Relaxed surfaces of ScCoB2O6 (R-3)

Miller indices refer to the conventional cell with roughly a = 4.6 Å, c = 14.5 Å. A slab's termination, or an adsorbate's site, needn't be the most stable one. Unless it was free, the lattice is the bulk crystal's, which may come from another functional.

A (10-14) slab (8 B, 4 Co, 24 O and 4 Sc atoms), relaxed in r2SCAN:
40
Lattice="4.5917 0 0 0 7.1997 0 0 0 24.761" pbc="T T F"
O 3.926 6.514 7.527
O 0.815 2.879 7.662
O 1.362 0.348 8.244
B 4.559 0.28 8.217
O 3.231 3.696 8.275
Co 2.259 2.04 8.428
B 0.033 3.694 8.4
Sc 2.372 5.637 8.408
O 3.848 1.135 9.067
O 0.629 4.641 9.239
O 1.688 2.29 10.166
O 3.055 5.833 10.334
B 2.312 3.251 10.944
Sc 4.565 1.327 11.005
O 3.68 3.263 11.015
Co 0.014 4.935 11.022
O 0.928 6.626 11.034
B 2.295 6.649 11.148
O 1.552 4.05 11.754
O 2.913 0.386 11.936
O 3.975 5.228 12.825
O 0.744 1.564 13.007
B 0.001 6.164 13.613
Co 2.282 0.679 13.739
O 3.207 2.351 13.746
O 1.368 6.188 13.727
B 4.576 2.363 13.817
Sc 2.322 4.287 13.756
O 3.832 6.981 14.427
O 0.608 3.324 14.595
O 1.667 0.973 15.522
O 3.04 4.479 15.694
Co 0.037 3.574 16.333
B 2.263 1.92 16.361
Sc 4.516 7.177 16.353
O 3.656 1.919 16.487
O 0.934 5.266 16.517
B 2.328 5.334 16.544
O 1.481 2.735 17.099
O 2.961 6.3 17.234

A (01-12) slab (6 B, 3 Co, 18 O and 3 Sc atoms), relaxed in r2SCAN:
30
Lattice="4.5917 0 0 0 5.5454 0 0 0 27.4499" pbc="T T F"
O 1.115 4.579 8.73
B 4.412 4.634 9.07
O 3.572 0.215 9.262
O 3.687 3.503 9.446
Co 2.29 4.527 10.21
Sc 4.478 1.765 10.263
O 1.61 2.807 10.909
O 0.865 0.006 11.082
O 3.283 4.903 11.875
B 2.24 2.306 12.036
B 0.057 4.875 11.968
O 3.625 2.228 12.069
O 1.535 1.728 13.055
O 0.653 4.267 13.051
Co 0 2.615 13.725
Sc 2.296 5.388 13.725
O 3.938 0.963 14.399
O 3.056 3.502 14.394
B 2.351 2.925 15.414
O 0.966 3.002 15.381
B 4.535 0.355 15.482
O 1.308 0.327 15.575
O 3.727 5.225 16.368
O 2.981 2.423 16.54
Co 2.302 0.703 17.24
Sc 0.114 3.465 17.187
O 0.904 1.727 18.004
O 1.019 5.015 18.188
B 0.18 0.597 18.38
O 3.477 0.651 18.72

A (10-17) slab (12 B, 6 Co, 36 O and 6 Sc atoms), relaxed in r2SCAN with the first 23 atoms held:
60
Lattice="4.5917 0 0 -2.2959 10.4793 0 0 0 26.3625" pbc="T T F"
O 1.676 0.61 11.147
Co 0 3.396 11.333
O 2.916 6.181 11.519
B 2.296 1.722 11.669
O 3.669 1.765 11.753
O 1.543 2.716 12.252
O 0.753 7.597 12.262
Sc 2.296 10.396 12.257
O -1.373 8.547 12.762
B 0 8.59 12.845
O -0.62 4.131 12.995
Co 2.296 6.917 13.181
O 0.62 9.702 13.368
B 0 5.243 13.517
O 1.373 5.286 13.601
O 0.753 0.638 14.111
Sc 2.296 3.438 14.105
O -0.753 6.237 14.1
O 3.219 1.589 14.61
B 0 1.632 14.693
O 1.676 7.652 14.843
Co 0 10.438 15.029
O 0.62 2.744 15.216
O 3.607 3.99 7.332
O 1.174 4.393 7.532
B -0.069 4.911 7.746
O -0.389 6.024 8.414
O 0.852 0.521 8.612
Sc 2.324 3.257 8.648
O 3.249 1.4 8.977
B 0.034 1.465 9.128
O 1.68 7.603 9.44
Co -0.02 10.38 9.569
O 0.579 2.607 9.706
B 2.285 8.7 9.859
O -0.917 8.782 9.878
Sc -0.02 6.847 10.134
O 3.051 4.072 10.431
O 1.562 9.753 10.445
O 0.923 5.009 10.894
B 2.287 5.087 10.994
B 2.299 8.756 15.361
O -0.925 8.8 15.503
Sc 0.006 6.939 15.884
O 1.544 9.758 15.948
O 3.03 4.136 15.959
O 0.909 5.101 16.533
B 2.278 5.103 16.557
O 1.715 0.74 16.706
Co 0.017 3.452 16.809
O 2.942 6.189 17.08
B 2.256 1.891 17.269
O 3.642 1.953 17.402
Sc 4.552 0.115 17.678
O 1.455 2.845 17.788
O 0.638 7.69 17.92
Co 2.404 7.411 18.316
B 0.127 8.883 18.476
O -1.245 8.982 18.506
O 0.886 9.88 18.913

A (10-17) slab (12 B, 6 Co, 36 O and 6 Sc atoms), relaxed in r2SCAN with the first 23 atoms held:
60
Lattice="4.5917 0 0 -2.2959 10.4793 0 0 0 26.3625" pbc="T T F"
O 1.676 0.61 11.147
Co 0 3.396 11.333
O 2.916 6.181 11.519
B 2.296 1.722 11.669
O 3.669 1.765 11.753
O 1.543 2.716 12.252
O 0.753 7.597 12.262
Sc 2.296 10.396 12.257
O -1.373 8.547 12.762
B 0 8.59 12.845
O -0.62 4.131 12.995
Co 2.296 6.917 13.181
O 0.62 9.702 13.368
B 0 5.243 13.517
O 1.373 5.286 13.601
O 0.753 0.638 14.111
Sc 2.296 3.438 14.105
O -0.753 6.237 14.1
O 3.219 1.589 14.61
B 0 1.632 14.693
O 1.676 7.652 14.843
Co 0 10.438 15.029
O 0.62 2.744 15.216
O 3.551 4.035 7.328
O 1.124 4.317 7.486
B -0.081 4.919 7.735
O -0.343 6.04 8.405
O 0.855 0.526 8.608
Sc 2.305 3.241 8.653
O 3.25 1.403 8.968
B 0.034 1.465 9.126
O 1.692 7.604 9.444
Co -0.017 10.382 9.569
O 0.575 2.605 9.71
B 2.291 8.703 9.86
O -0.91 8.786 9.878
Sc -0.011 6.85 10.136
O 3.052 4.074 10.423
O 1.566 9.758 10.442
O 0.924 5.008 10.89
B 2.289 5.088 10.992
B 2.299 8.756 15.362
O -0.925 8.799 15.503
Sc 0.006 6.938 15.884
O 1.544 9.758 15.948
O 3.027 4.139 15.96
O 0.907 5.105 16.539
B 2.276 5.104 16.561
O 1.712 0.739 16.705
Co 0.013 3.453 16.814
O 2.942 6.19 17.085
B 2.251 1.89 17.271
O 3.637 1.952 17.403
Sc 4.549 0.119 17.68
O 1.45 2.841 17.793
O 0.639 7.701 17.914
Co 2.396 7.405 18.324
B 0.121 8.888 18.475
O -1.254 8.978 18.511
O 0.875 9.889 18.911

A (2-1-16) slab (14 B, 7 Co, 42 O and 7 Sc atoms), relaxed in r2SCAN:
70
Lattice="7.1997 0 0 -2.9284 7.3943 0 0 0 28.471" pbc="T T F"
O 2.617 6.699 8.86
B 2.118 5.379 8.986
O 4.496 1.685 9.075
O 2.934 4.33 9.103
O 0.712 5.441 9.094
Co 0.929 7.385 9.286
O 2.109 0.715 9.374
Sc 0.039 0.291 9.631
O 0.705 2.504 9.626
B 1.941 2.012 9.904
B 5.195 2.173 10.105
O 5.269 3.502 10.437
Sc 0.04 4.168 10.717
O 6.005 1.264 10.815
O 4.49 5.956 10.757
O 2.736 2.498 10.941
Co 3.556 4.255 10.878
O 0.941 7.253 11.139
O 1.902 5.081 11.39
B 1.871 6.409 11.719
B -1.874 6.342 11.796
O 0.997 0.314 12.079
O -0.938 5.493 12.301
O 0.189 2.884 12.451
Sc 2.925 1.186 12.557
Co 6.488 1.189 12.61
O 2.689 6.878 12.714
O 3.912 4.204 12.803
O 4.835 2.036 12.942
B 4.84 3.356 13.335
B 1.006 3.269 13.486
O 1.945 2.383 13.974
O 0.999 4.55 13.98
O 0.204 7.128 14.097
Co -0.671 5.437 14.236
Sc 2.928 5.437 14.236
O 5.653 3.745 14.374
O -0.36 1.097 14.497
O -2.341 6.324 14.491
B 0.579 0.21 14.985
B 3.946 0.124 15.136
O 3.95 1.443 15.529
O 1.945 6.67 15.668
O 3.168 3.995 15.757
Co 2.298 2.291 15.861
Sc 5.861 2.293 15.914
O 1.396 0.595 16.02
O -0.405 5.381 16.17
O 0.588 3.165 16.392
B 0.531 4.532 16.675
B 3.986 4.465 16.752
O 3.955 5.793 17.081
O 4.916 3.621 17.332
O 6.05 0.981 17.53
Co 2.301 6.618 17.593
O 2.781 2.215 17.656
O 1.366 4.917 17.714
Sc -1.383 6.705 17.754
O 0.588 7.372 18.034
B 3.59 1.307 18.366
B -0.355 1.467 18.567
O 0.881 0.975 18.845
Sc 1.547 3.189 18.84
O -0.524 2.764 19.097
Co 4.928 3.488 19.185
O 4.289 1.794 19.396
O -2.055 5.432 19.377
O 2.923 6.543 19.368
B 3.739 5.495 19.485
O 3.24 4.175 19.611
